Relaxed point defects in La10Bi8O27 (P1)

Each is one defect in a periodic cell, named by the atoms that it adds and removes. Nearby atoms may have rearranged, and its site needn't be the most stable one. Unless it was free, the lattice is the bulk crystal's, which may come from another functional.

Ce in place of one La atom (Bi16CeLa19O54, charge -1), loosely relaxed in r2SCAN:
90
Lattice="-6.1621 10.194 0.0007 -6.1591 3.0633 9.7539 10.2823 10.1937 -0.0008" pbc="T T T"
Ce -6.152 10.172 0.005
La 2.062 10.205 0.038
O -2.087 7.986 0.511
O 6.174 8.059 0.48
O 0.007 4.19 0.66
O 2.07 7.864 0.726
O -4.158 11.265 0.749
O 6.151 14.388 0.67
O 4.105 18.229 0.692
O 8.252 11.279 0.788
O -0.074 11.356 0.836
O 4.149 11.365 0.784
O -2.213 14.362 0.806
O 2.155 14.385 0.824
O -4.001 6.57 2.332
O 4.394 6.601 2.302
O 1.837 16.858 2.296
O -0.155 6.58 2.358
O -6.178 10.38 2.368
O -2.074 10.366 2.423
O 2.007 10.421 2.464
O 6.192 10.493 2.458
Bi -3.806 4.512 2.719
Bi -0.335 4.52 2.714
Bi -2.132 14.833 2.832
Bi 2.095 14.878 2.843
La -2.078 7.972 2.938
Bi -4.121 11.079 2.95
Bi 8.247 11.117 2.937
La 0.005 18.302 2.93
La 2.041 7.756 3.026
Bi -0.038 11.079 2.969
Bi 4.09 11.144 2.971
La 4.127 17.954 3.02
O -4.038 15.407 3.343
O 4.021 15.387 3.367
O -4.171 9.095 3.72
O 4.07 9.133 3.695
O -0.002 9.11 3.82
O 2.109 19.375 3.839
O -2.123 7.446 5.407
O -0.024 17.659 5.38
O -6.117 7.451 5.487
O 2.088 7.472 5.523
O -4.109 11.286 5.94
O 4.101 11.254 5.891
La -4.115 8.841 6.224
Bi 4.15 15.634 6.223
Bi -0.027 15.666 6.248
La -2.053 19.043 6.211
Bi -2.105 5.461 6.266
La -0.018 8.568 6.278
Bi -4.091 15.665 6.256
La 2.06 18.774 6.27
Bi -6.165 12.049 6.512
Bi -2.058 12.03 6.488
Bi 2.078 12.079 6.48
Bi -0.032 22.247 6.474
O -6.188 16.344 6.8
O -2.05 16.346 6.803
O 2.097 16.337 6.793
O -4.139 6.155 6.851
O -6.394 10.002 6.903
O -1.824 9.99 6.906
O 1.785 10.05 6.902
O 0.229 20.212 6.894
O -8.255 12.617 7.092
O 0.024 12.674 7.074
O -4.129 15.43 8.442
O -8.218 15.503 8.409
O 0.014 15.52 8.376
O -6.172 4.996 8.46
O -4.124 8.66 8.582
O -10.635 12.284 8.554
O -5.911 12.267 8.585
O -2.32 12.261 8.553
O 2.428 12.316 8.551
O -2.066 18.89 8.582
O 0.017 8.54 8.732
O -8.236 8.556 8.68
La -4.147 6.357 9.279
La -6.156 16.507 9.305
La 2.076 16.524 9.294
La -2.064 16.586 9.27
La -0.036 13.279 9.443
La -6.162 9.841 9.475
La -2.06 9.846 9.49
La -8.238 13.228 9.464
La 0.043 20.003 9.457
La -4.16 20.062 9.457

Ce in place of one La atom (Bi16CeLa19O54, atomic moments summing to 0.6 μB), loosely relaxed in r2SCAN:
90
Lattice="-6.1621 10.194 0.0007 -6.1591 3.0633 9.7539 10.2823 10.1937 -0.0008" pbc="T T T"
O -2.071 7.994 0.525
O 6.149 8.192 0.469
O 0.025 4.185 0.747
O 2.061 7.862 0.711
O 4.211 11.276 0.733
O 6.114 14.411 0.727
O 4.106 18.065 0.711
O -0.058 11.349 0.813
O 8.107 11.273 0.765
O -4.074 11.352 0.777
O 2.13 14.32 0.837
O -2.16 14.386 0.778
O 4.352 6.612 2.323
O 1.82 16.824 2.319
O -3.966 6.6 2.369
O -0.162 6.606 2.373
O -6.193 10.416 2.403
O 2.036 10.401 2.401
O -2.052 10.41 2.466
O 6.16 10.459 2.453
Bi -0.084 4.574 2.784
Bi -2.126 14.828 2.787
Bi 2.11 14.849 2.827
Bi 6.237 14.761 2.77
Bi -4.115 11.132 2.931
Bi -0.011 11.103 2.94
Bi 4.1 11.137 2.915
Bi 8.213 11.122 2.913
La 2.045 7.837 3.008
La -2.067 8.027 2.953
La 4.126 18.04 3.004
La -0.005 18.301 2.971
O 2.053 5.14 3.177
O 4.104 15.326 3.184
O -4.167 9.143 3.728
O 4.064 9.166 3.742
O 0.035 9.146 3.829
O 2.082 19.378 3.829
O -2.105 7.448 5.395
O -0.04 17.619 5.354
O -6.147 7.429 5.469
O 2.12 7.427 5.471
O -4.077 11.318 6.095
O 4.069 11.336 6.068
La -4.115 8.824 6.217
La -2.05 19.025 6.224
Bi -2.096 5.444 6.25
La -0.01 8.519 6.275
Bi -4.056 15.646 6.279
Bi -0.029 15.634 6.286
Bi 4.135 15.644 6.268
La 2.045 18.751 6.269
Bi -6.173 12.04 6.49
Bi -2.051 11.988 6.486
Bi 2.043 12.007 6.487
Bi 0.003 22.219 6.479
O -4.129 6.148 6.799
O -6.144 16.305 6.782
O 2.03 16.333 6.82
O -6.412 9.993 6.872
O -1.795 9.958 6.912
O 1.782 9.974 6.894
O -2.023 16.376 6.855
O 0.216 20.167 6.874
O -8.228 12.725 7.041
O -0.008 12.833 7.245
O -6.184 5.21 8.423
O -4.104 15.42 8.436
O -8.213 15.531 8.389
O 0.005 15.423 8.455
O -4.107 8.663 8.567
O -10.511 12.237 8.551
O -5.941 12.249 8.567
O -2.284 12.243 8.551
O 2.283 12.248 8.555
O -2.096 18.858 8.581
O -8.224 8.548 8.695
O 0.017 8.546 8.75
La -4.131 6.364 9.252
La -6.157 16.507 9.294
La 2.066 16.525 9.315
La -2.056 16.567 9.288
La -8.24 13.235 9.444
Ce -0.025 13.236 9.413
La -4.09 20.059 9.447
La -6.195 9.846 9.462
La -2.085 9.836 9.456
La 0.018 20.034 9.476
La -4.104 13.236 9.731
La 4.121 13.241 9.727

Ce in place of one La atom (Bi16CeLa19O54, charge -3), loosely relaxed in r2SCAN:
90
Lattice="-6.1621 10.194 0.0007 -6.1591 3.0633 9.7539 10.2823 10.1937 -0.0008" pbc="T T T"
Ce -6.165 10.204 0.055
La 2.055 10.222 0.062
O -0.029 4.28 0.494
O -2.091 7.963 0.543
O 6.163 7.965 0.542
O -2.075 14.444 0.52
O 6.182 14.444 0.521
O 2.021 14.513 0.512
O 4.105 18.272 0.747
O 2.04 7.88 0.764
O -4.131 11.265 0.792
O 8.207 11.312 0.845
O 4.169 11.356 0.808
O -0.081 11.386 0.88
O -4.09 6.472 2.287
O -0.113 6.469 2.303
O 4.198 6.456 2.308
O 2.013 16.699 2.302
O -2.069 10.298 2.43
O 6.184 10.302 2.434
O -6.196 10.44 2.448
O 2.024 10.464 2.522
Bi 0.427 4.43 2.627
Bi -2.533 14.623 2.629
Bi 2.5 14.649 2.615
Bi 5.684 14.624 2.618
La -2.078 7.875 2.935
La -0.002 18.074 2.933
Bi -4.094 11.062 2.99
Bi -0.065 11.06 2.989
Bi 4.141 11.076 3.008
Bi 8.174 11.055 2.969
La 2.042 7.792 3.067
La 4.1 18.009 3.079
O -4.151 9.049 3.713
O 4.091 9.041 3.683
O -0.012 9.064 3.788
O 2.074 19.277 3.806
O -4.136 15.662 3.909
O 4.095 15.656 3.973
O -2.123 7.468 5.393
O -0.026 17.67 5.393
O -6.125 7.588 5.66
O 2.102 7.577 5.689
O 4.093 11.284 5.779
O -4.129 11.328 5.864
Bi -2.093 5.47 6.25
La -4.113 8.893 6.239
Bi 4.134 15.718 6.212
La -2.049 19.077 6.221
La -0.029 8.614 6.283
Bi -4.084 15.704 6.253
Bi -0.017 15.67 6.253
La 2.032 18.82 6.297
Bi -6.169 12.121 6.532
Bi -2.084 12.092 6.516
Bi 2.087 12.138 6.517
Bi -0.064 22.31 6.504
O -4.115 6.177 6.842
O -6.2 16.378 6.789
O -2.014 16.386 6.817
O 2.057 16.39 6.827
O -1.86 10.04 6.865
O -6.409 10.083 6.895
O 1.812 10.105 6.895
O 0.196 20.266 6.877
O -8.274 12.589 7.08
O 0.01 12.6 7.085
O -8.228 15.406 8.379
O 0.006 15.411 8.379
O -4.108 15.359 8.498
O -6.169 4.946 8.599
O -0.013 8.606 8.646
O -4.119 8.689 8.572
O -10.646 12.308 8.579
O -5.934 12.319 8.608
O -2.325 12.271 8.585
O 2.404 12.351 8.594
O -2.055 18.924 8.581
O -8.261 8.599 8.655
La -2.074 16.58 9.241
La -4.133 6.362 9.25
La 2.07 16.536 9.283
La -6.159 16.551 9.272
La -6.175 9.805 9.484
La -2.078 9.787 9.5
La -8.242 13.224 9.492
La -0.035 13.232 9.494
La -4.155 20 9.455
La 0.025 19.973 9.475

Ce in place of one La atom (Bi16CeLa19O54, charge +1), loosely relaxed in HSE06:
90
Lattice="-6.1621 10.194 0.0007 -6.1591 3.0633 9.7539 10.2823 10.1937 -0.0008" pbc="T T T"
La 2.06 10.192 -0.001
O -2.101 8.019 0.524
O 6.187 8.021 0.527
O 2.051 7.88 0.737
O -4.186 11.241 0.736
O 4.13 18.27 0.697
O 0.04 4.139 0.803
O -0.065 11.342 0.802
O 4.151 11.346 0.769
O 8.263 11.255 0.759
O -2.151 14.354 0.785
O 2.108 14.383 0.79
O 6.118 14.368 0.789
O -6.196 10.362 2.337
O -3.997 6.601 2.364
O -0.204 6.59 2.392
O 4.306 6.575 2.383
O 2.027 10.411 2.434
O -2.087 10.455 2.441
O 6.196 10.453 2.436
O 1.936 16.814 2.379
Bi 0.022 4.606 2.793
Bi -2.1 14.787 2.776
Bi 2.081 14.817 2.779
Bi 6.135 14.804 2.777
La -2.088 8.082 2.946
Bi -4.133 11.116 2.912
Bi -0.024 11.115 2.915
Bi 4.112 11.132 2.927
Bi 8.222 11.103 2.891
La 0.014 18.278 2.947
La 2.055 7.922 3.014
La 4.108 18.119 3.026
O -4.119 15.137 3.185
O 4.109 15.061 3.206
O 4.093 9.142 3.675
O -4.175 9.159 3.711
O -0.005 9.171 3.796
O 2.098 19.387 3.827
O -6.141 7.413 5.428
O -2.129 7.469 5.393
O -0.019 17.666 5.404
O 2.098 7.463 5.467
O 4.11 11.246 5.949
O -4.113 11.298 6.023
La -4.123 8.859 6.241
La -2.041 19.055 6.231
Bi -2.114 5.499 6.266
La -0.014 8.571 6.28
Bi 4.14 15.641 6.278
Bi -4.076 15.691 6.281
Bi -0.031 15.691 6.275
La 2.056 18.755 6.294
Bi -6.179 12.014 6.512
Bi -2.051 12.001 6.51
Bi 2.086 12.053 6.491
Bi -0.03 22.228 6.476
O 2.099 16.348 6.827
O -6.178 16.355 6.779
O -2.047 16.371 6.825
O -4.161 6.172 6.85
O -6.408 9.977 6.917
O -1.833 9.966 6.927
O 1.8 10.03 6.925
O 0.251 20.209 6.933
O -8.265 12.645 7.098
O 0.036 12.653 7.107
O -4.117 15.447 8.421
O -8.232 15.541 8.389
O 0.016 15.547 8.396
O -6.18 5.051 8.466
O -10.661 12.3 8.539
O -4.138 8.65 8.593
O -5.93 12.243 8.574
O -2.299 12.23 8.57
O 2.449 12.305 8.553
O -2.054 18.889 8.598
O -8.231 8.527 8.722
O 0.024 8.549 8.714
La -4.142 6.359 9.258
La -6.164 16.511 9.257
La 2.079 16.484 9.271
La -2.058 16.586 9.257
La -8.247 13.238 9.424
La -0.028 13.247 9.436
La 0.044 20.043 9.444
La -4.156 20.062 9.429
La -6.18 9.868 9.46
La -2.058 9.854 9.471
Ce -2.034 23.408 9.75

Ce in place of one La atom (Bi16CeLa19O54, charge -1), relaxed in HSE06:
90
Lattice="-6.1621 10.194 0.0007 -6.1591 3.0633 9.7539 10.2823 10.1937 -0.0008" pbc="T T T"
La 2.058 10.191 0.031
Ce 4.129 20.349 0.005
O -2.089 7.992 0.507
O 6.181 8.058 0.486
O 0.006 4.186 0.669
O 2.065 7.864 0.734
O -4.169 11.236 0.741
O 6.148 14.395 0.673
O 4.111 18.248 0.696
O -0.074 11.344 0.822
O 4.15 11.338 0.778
O 8.26 11.251 0.771
O -2.221 14.365 0.811
O 2.169 14.396 0.825
O -4 6.59 2.32
O 4.387 6.607 2.297
O -6.179 10.362 2.338
O 1.855 16.87 2.286
O -0.164 6.591 2.352
O -2.079 10.368 2.417
O 2.006 10.406 2.446
O 6.198 10.47 2.456
Bi -3.795 4.546 2.699
Bi -0.339 4.543 2.702
Bi -2.125 14.841 2.826
Bi 2.096 14.893 2.834
La -2.082 7.993 2.925
Bi -4.126 11.067 2.927
Bi -0.035 11.064 2.94
Bi 8.248 11.092 2.906
La 0.007 18.293 2.928
La 2.036 7.758 3.019
Bi 4.093 11.116 2.95
La 4.137 17.963 3.02
O -4.018 15.394 3.337
O 4.003 15.373 3.364
O -4.175 9.102 3.709
O 4.071 9.122 3.682
O 0 9.113 3.81
O 2.114 19.371 3.83
O -2.127 7.461 5.413
O -0.024 17.667 5.397
O -6.114 7.451 5.49
O 2.091 7.486 5.529
O 4.101 11.25 5.914
O -4.112 11.284 5.973
La -4.122 8.856 6.234
Bi 4.15 15.645 6.234
La -2.051 19.058 6.221
Bi -2.11 5.494 6.282
La -0.017 8.572 6.288
Bi -4.088 15.689 6.266
Bi -0.028 15.69 6.264
La 2.063 18.762 6.28
Bi -6.171 12.028 6.529
Bi -2.06 12.016 6.503
Bi 2.08 12.068 6.493
Bi -0.034 22.232 6.491
O 2.101 16.349 6.805
O -6.19 16.367 6.806
O -2.048 16.354 6.815
O -4.145 6.16 6.863
O -6.402 9.993 6.913
O -1.821 9.988 6.916
O 1.786 10.05 6.918
O 0.236 20.207 6.907
O -8.26 12.606 7.105
O 0.025 12.657 7.089
O -4.13 15.45 8.442
O -8.219 15.52 8.41
O 0.017 15.529 8.379
O -6.178 4.995 8.469
O 2.445 12.312 8.549
O -4.124 8.66 8.579
O -5.916 12.25 8.588
O -2.323 12.249 8.554
O -10.656 12.282 8.553
O -2.062 18.895 8.581
O -8.238 8.544 8.681
O 0.019 8.545 8.734
La -4.154 6.364 9.28
La -6.158 16.514 9.293
La 2.078 16.516 9.283
La -2.06 16.597 9.27
La -0.034 13.266 9.433
La -6.165 9.832 9.474
La -2.06 9.849 9.493
La -8.245 13.225 9.454
La 0.049 20.003 9.455
La -4.155 20.067 9.454

Ce in place of one La atom (Bi16CeLa19O54, atomic moments summing to 1 μB), loosely relaxed in HSE06:
90
Lattice="-6.1621 10.194 0.0007 -6.1591 3.0633 9.7539 10.2823 10.1937 -0.0008" pbc="T T T"
O -2.078 8.014 0.532
O 6.161 8.011 0.529
O 2.058 7.875 0.734
O 4.114 18.101 0.724
O 0.053 4.164 0.805
O -4.089 11.325 0.766
O 4.142 11.343 0.769
O 8.179 11.333 0.796
O -0.05 11.353 0.808
O -2.129 14.373 0.783
O 2.103 14.357 0.795
O 6.092 14.384 0.771
O -3.963 6.588 2.392
O -0.185 6.591 2.403
O 4.288 6.572 2.385
O -6.194 10.403 2.412
O 2.026 10.392 2.421
O 1.905 16.788 2.401
O -2.051 10.448 2.466
O 6.167 10.438 2.46
Bi 0.025 4.605 2.794
Bi -2.092 14.783 2.776
Bi 2.078 14.795 2.786
Bi 6.135 14.789 2.766
Bi -4.117 11.132 2.914
Bi -0.013 11.113 2.923
Bi 4.109 11.122 2.925
Bi 8.208 11.111 2.91
La -0.003 18.27 2.948
La 2.051 7.914 3.011
La -2.068 8.087 2.951
La 4.112 18.13 3.007
O 4.109 15.034 3.202
O -4.112 15.12 3.192
O 4.069 9.136 3.691
O -4.149 9.159 3.703
O 0.018 9.17 3.814
O 2.076 19.369 3.814
O -6.13 7.434 5.443
O 2.092 7.433 5.448
O -2.105 7.469 5.386
O -0.046 17.657 5.387
O 4.106 11.256 6.013
O -4.113 11.279 6.051
La -4.112 8.858 6.233
La -2.054 19.04 6.227
Bi -2.102 5.489 6.26
La -0.012 8.555 6.28
Bi -4.078 15.665 6.271
Bi -0.038 15.676 6.258
Bi 4.15 15.67 6.28
La 2.047 18.747 6.282
Bi -6.173 12.023 6.502
Bi -2.059 12.011 6.494
Bi 2.056 12.027 6.496
Bi -0.008 22.203 6.488
O -4.12 6.177 6.821
O -6.163 16.343 6.777
O 2.065 16.34 6.782
O -2.062 16.353 6.812
O -6.426 9.989 6.903
O -1.809 9.98 6.911
O 1.788 9.997 6.903
O 0.246 20.174 6.916
O -8.234 12.7 7.066
O -0.001 12.707 7.061
O -6.173 5.224 8.428
O -4.122 15.422 8.413
O -8.216 15.544 8.383
O 0.006 15.543 8.38
O -10.553 12.245 8.547
O -4.126 8.666 8.58
O -5.923 12.242 8.567
O -2.305 12.229 8.557
O 2.322 12.249 8.558
O -2.071 18.858 8.575
O -8.213 8.538 8.716
O 0.006 8.537 8.713
La -4.123 6.378 9.249
La -2.067 16.571 9.243
La -6.158 16.508 9.255
La 2.067 16.504 9.256
La -6.181 9.871 9.445
La -8.245 13.234 9.424
La -0.023 13.234 9.423
La -4.131 20.067 9.44
La -2.049 9.857 9.456
La 0.015 20.051 9.454
La -4.1 13.245 9.75
Ce -2.039 23.421 9.735

Ce in place of one La atom (Bi16CeLa19O54, charge -3), loosely relaxed in HSE06:
90
Lattice="-6.1621 10.194 0.0007 -6.1591 3.0633 9.7539 10.2823 10.1937 -0.0008" pbc="T T T"
Ce -6.165 10.197 0.049
La 2.057 10.214 0.059
O -0.032 4.283 0.493
O -2.082 14.443 0.521
O 6.18 14.442 0.521
O 2.025 14.525 0.514
O -2.098 7.961 0.552
O 6.169 7.966 0.555
O 4.107 18.293 0.746
O 2.039 7.875 0.77
O -4.124 11.236 0.791
O 4.173 11.34 0.809
O 8.199 11.285 0.841
O -0.082 11.364 0.872
O -4.106 6.475 2.28
O -0.112 6.473 2.302
O 4.197 6.455 2.305
O 2.027 16.708 2.3
O -2.068 10.296 2.434
O 6.186 10.303 2.442
O -6.196 10.436 2.428
O 2.025 10.458 2.505
Bi 0.449 4.458 2.61
Bi -2.549 14.643 2.617
Bi 5.67 14.643 2.598
Bi 2.514 14.676 2.603
La -2.082 7.889 2.93
La 0 18.094 2.931
Bi -4.096 11.047 2.961
Bi -0.057 11.048 2.97
Bi 8.18 11.049 2.951
Bi 4.135 11.06 2.986
La 2.045 7.801 3.055
La 4.101 18.028 3.063
O 4.096 9.046 3.671
O -4.151 9.057 3.698
O -0.014 9.064 3.769
O 2.078 19.287 3.795
O -4.137 15.691 3.912
O 4.096 15.676 3.974
O -2.124 7.464 5.388
O -0.021 17.67 5.394
O -6.123 7.609 5.646
O 2.106 7.598 5.693
O 4.092 11.278 5.81
O -4.13 11.317 5.909
La -4.116 8.897 6.24
Bi -4.08 15.744 6.249
Bi 4.137 15.757 6.19
La -2.049 19.09 6.228
Bi -2.098 5.485 6.259
La -0.027 8.609 6.283
Bi -0.017 15.686 6.263
La 2.035 18.815 6.298
Bi -2.081 12.063 6.533
Bi 2.081 12.119 6.532
Bi -0.059 22.286 6.512
Bi -6.174 12.093 6.551
O -4.111 6.19 6.849
O -6.209 16.397 6.794
O -2.005 16.395 6.822
O 2.057 16.407 6.836
O -1.856 10.023 6.874
O -6.415 10.068 6.912
O 1.807 10.1 6.911
O 0.2 20.254 6.887
O -8.277 12.569 7.105
O 0.011 12.584 7.112
O -8.229 15.416 8.377
O 0.009 15.423 8.378
O -4.111 15.376 8.516
O -6.176 4.934 8.649
O -0.01 8.597 8.643
O -4.122 8.681 8.571
O -10.664 12.303 8.566
O -5.929 12.301 8.61
O -2.328 12.255 8.588
O 2.418 12.345 8.586
O -2.053 18.923 8.581
O -8.264 8.584 8.652
La -4.143 6.358 9.249
La -2.08 16.585 9.233
La -6.155 16.549 9.265
La 2.071 16.525 9.283
La -6.18 9.793 9.49
La -2.073 9.775 9.503
La -8.245 13.216 9.479
La -0.035 13.227 9.489
La -4.162 19.996 9.454
La 0.03 19.963 9.472

Ru in place of one Bi atom (Bi15La20O54Ru, charge -1, atomic moments summing to 2 μB), loosely relaxed in r2SCAN:
90
Lattice="-6.1621 10.194 0.0007 -6.1591 3.0633 9.7539 10.2823 10.1937 -0.0008" pbc="T T T"
La -6.159 10.193 0.009
O -2.063 8.011 0.526
O 6.172 8.022 0.542
O 2.028 7.833 0.714
O -2.082 14.361 0.747
O 4.108 18.09 0.746
O 0.001 4.147 0.761
O 4.144 11.348 0.789
O -4.077 11.373 0.79
O -0.053 11.352 0.82
O 8.17 11.369 0.83
O 2.074 14.371 0.79
O 6.112 14.368 0.781
O -0.246 6.542 2.402
O 4.335 6.541 2.384
O -3.944 6.585 2.385
O 2.028 10.395 2.432
O 1.889 16.782 2.419
O -6.192 10.412 2.452
O -2.055 10.447 2.472
O 6.171 10.451 2.483
Bi 0.045 4.547 2.784
Bi -2.094 14.735 2.774
Bi 2.059 14.775 2.815
Bi 6.147 14.778 2.792
O 2.051 5.045 2.94
Bi -0.002 11.119 2.947
La 2.054 7.829 3.004
La -2.064 8.067 2.955
Bi -4.11 11.141 2.957
Bi 4.093 11.132 2.952
Bi 8.207 11.129 2.959
La 4.11 18.076 3.023
La -0.007 18.261 2.963
O 4.113 15.151 3.186
O -4.157 9.141 3.712
O 4.066 9.131 3.7
O 0.018 9.149 3.797
O 2.085 19.358 3.83
O 2.099 7.45 5.354
O -2.089 7.452 5.386
O -0.07 17.665 5.387
O -6.126 7.409 5.462
O -4.119 11.239 6.011
O 4.106 11.295 6.019
Bi -2.033 5.446 6.242
La -4.096 8.829 6.221
Bi 4.142 15.613 6.245
Bi -0.119 15.668 6.242
La -2.069 19.041 6.23
La 0.002 8.565 6.268
La 2.038 18.729 6.269
Bi -6.16 12.033 6.486
Bi -2.08 12.04 6.493
Bi 2.051 12.055 6.493
Bi -0.001 22.231 6.477
Ru -4.08 16.251 6.713
O 2.023 16.28 6.735
O -4.096 6.082 6.774
O -6.117 16.383 6.824
O -6.441 9.984 6.891
O -1.81 9.988 6.884
O 1.802 10.009 6.906
O -2.097 16.478 6.879
O 0.26 20.191 6.884
O -0.01 12.737 7.044
O -8.227 12.764 7.035
O -6.181 5.209 8.4
O -4.096 15.266 8.398
O -8.194 15.528 8.374
O -0.033 15.53 8.38
O -4.123 8.632 8.564
O -5.937 12.224 8.566
O -2.286 12.207 8.576
O -10.522 12.251 8.554
O 2.302 12.273 8.564
O -2.029 18.908 8.614
O -8.243 8.522 8.696
O -0.019 8.581 8.736
La -4.113 6.359 9.229
La 2.044 16.489 9.244
La -6.135 16.518 9.263
La -2.079 16.581 9.271
La -6.193 9.842 9.45
La -8.226 13.243 9.43
La -0.033 13.243 9.438
La 0.003 20.047 9.448
La -2.027 9.825 9.46
La -4.13 20.065 9.455
La -4.101 13.227 9.741

Ru in place of one Bi atom (Bi15La20O54Ru, charge +1), relaxed in r2SCAN:
90
Lattice="-6.1621 10.194 0.0007 -6.1591 3.0633 9.7539 10.2823 10.1937 -0.0008" pbc="T T T"
O 6.084 7.977 0.55
O -1.983 7.992 0.6
O -0.054 4.274 0.727
O 2.034 7.915 0.672
O -2.064 14.486 0.709
O 4.101 18.048 0.748
O 4.125 11.321 0.76
O 8.189 11.323 0.767
O -4.1 11.364 0.784
O -0.059 11.37 0.808
O 2.071 14.303 0.841
O 6.083 14.306 0.821
O -3.899 6.539 2.436
O -6.207 10.381 2.421
O 2.039 10.433 2.413
O 6.142 10.412 2.354
O 1.802 16.753 2.398
O -0.039 6.601 2.507
O 4.109 6.61 2.473
O -2.064 10.463 2.479
Bi -2.076 14.767 2.745
Bi -0.021 4.566 2.765
Bi 6.118 14.732 2.842
Bi 2.072 14.767 2.841
Bi 8.181 11.114 2.912
Bi -0.021 11.166 2.933
Bi 4.135 11.173 2.909
La 2.038 8.012 3
La -2.059 8.068 2.991
Bi -4.148 11.137 2.962
La 4.097 18.084 3.043
La -0.057 18.258 2.959
O -4.126 14.539 3.083
O 4.092 15.234 3.157
O -4.16 9.131 3.745
O 0.011 9.221 3.844
O 4.08 9.239 3.842
O 2.029 19.347 3.798
O 5.555 12.532 5.3
O 2.066 7.372 5.392
O -2.092 7.472 5.42
O -0.065 17.628 5.377
O -6.194 7.478 5.481
O -4.169 11.351 6.081
La -4.146 8.81 6.234
Bi -0.028 15.623 6.241
Bi -2.141 5.475 6.269
La 0.005 8.571 6.256
Bi -4.125 15.605 6.258
Bi 4.136 15.67 6.265
La -2.077 18.794 6.26
La 1.953 18.813 6.27
Bi -6.236 12.012 6.448
Bi -2.098 11.995 6.431
Bi 2.111 12.085 6.564
O 2.019 10.01 6.745
Ru -10.04 11.872 6.65
O -4.144 6.235 6.82
O 0.139 12.628 6.834
O -6.17 16.33 6.77
O -2.079 16.345 6.8
O 2.018 16.347 6.77
O -6.464 9.995 6.919
O -1.849 9.974 6.884
O -0.097 20.184 6.972
O -8.421 12.771 7.077
O -6.186 5.216 8.423
O -4.129 15.403 8.402
O -8.243 15.544 8.402
O -0.02 15.45 8.371
O -6.016 12.334 8.499
O -2.233 12.308 8.491
O 0.086 8.571 8.646
O -4.133 8.673 8.591
O -10.387 12.078 8.609
O 2.27 12.185 8.629
O -2.143 18.778 8.63
O -8.329 8.561 8.658
La -4.146 6.397 9.275
La -6.171 16.521 9.255
La -2.076 16.514 9.286
La 2.036 16.504 9.252
La -2.076 9.86 9.445
La -6.211 9.872 9.461
La -8.274 13.244 9.507
La -0.013 13.219 9.48
La -4.113 19.996 9.511
La -0.029 19.998 9.519
La -12.277 13.22 9.732
La -4.126 13.258 9.704

Ru in place of one Bi atom (Bi15La20O54Ru, charge -3, atomic moments summing to 1.8 μB), relaxed in r2SCAN:
90
Lattice="-6.1621 10.194 0.0007 -6.1591 3.0633 9.7539 10.2823 10.1937 -0.0008" pbc="T T T"
La 2.09 10.208 0.047
O -2.078 8.012 0.514
O 6.202 8.031 0.514
O 6.14 14.493 0.642
O 2.069 7.87 0.724
O -2.037 14.433 0.701
O 2.058 14.601 0.669
O 4.144 18.117 0.689
O 0.173 4.197 0.787
O -4.041 11.383 0.779
O -0.032 11.367 0.836
O 4.177 11.377 0.808
O 8.202 11.396 0.85
O -0.19 6.593 2.314
O 4.317 6.633 2.3
O 1.99 16.764 2.303
O -4.079 6.655 2.391
O -6.162 10.415 2.448
O -2.051 10.371 2.438
O 2.064 10.405 2.471
O 6.215 10.422 2.471
Ru 1.406 14.901 2.486
Bi -3.964 4.558 2.748
Bi -1.499 14.802 2.692
Bi 0.104 4.602 2.846
La -2.07 7.992 2.937
La 0.055 18.212 2.939
La 2.11 7.719 3.02
Bi -4.054 11.144 2.955
Bi 0.025 11.086 2.98
Bi 4.12 11.133 2.998
Bi 8.229 11.136 2.975
La 4.123 18.1 2.98
O -4.125 15.398 3.414
O 4.12 9.104 3.713
O -4.141 9.151 3.73
O 0.042 9.075 3.8
O 1.086 13.765 3.821
O 2.108 19.353 3.843
O -6.11 7.417 5.419
O -2.094 7.464 5.396
O 0.003 17.653 5.387
O 2.158 7.472 5.519
O -4.078 11.298 5.954
O 4.152 11.276 5.951
Bi -2.063 5.459 6.243
La 0.024 8.567 6.241
La -4.078 8.865 6.201
Bi -4.01 15.66 6.245
La -2.012 19.038 6.21
Bi 0.014 15.643 6.288
Bi 4.156 15.651 6.285
La 2.08 18.748 6.281
Bi -6.124 12.067 6.496
Bi -2.031 12.081 6.485
Bi 2.08 12.097 6.477
Bi 0.031 22.233 6.463
O -6.124 16.326 6.738
O -4.104 6.166 6.82
O -1.779 10.031 6.836
O -6.384 10.017 6.855
O 1.815 10.046 6.865
O -2.005 16.382 6.861
O 2.104 16.361 6.851
O 0.292 20.198 6.898
O -8.19 12.709 7.052
O 0.018 12.74 7.08
O -6.135 5.232 8.433
O -8.17 15.515 8.381
O 0.045 15.541 8.444
O -10.519 12.291 8.524
O -4.081 15.416 8.458
O -0.013 8.58 8.647
O -4.075 8.697 8.55
O -5.881 12.259 8.573
O -2.291 12.259 8.561
O 2.338 12.32 8.559
O -2.025 18.903 8.565
O -8.139 8.577 8.707
La -4.054 6.407 9.277
La -6.099 16.559 9.288
La -2.046 16.622 9.316
La 2.081 16.587 9.364
La -6.138 9.854 9.487
La -2.001 9.853 9.461
La -8.206 13.257 9.463
La 0.013 13.28 9.466
La 0.013 20.048 9.478
La -4.097 20.058 9.459
La -6.135 3.106 9.751
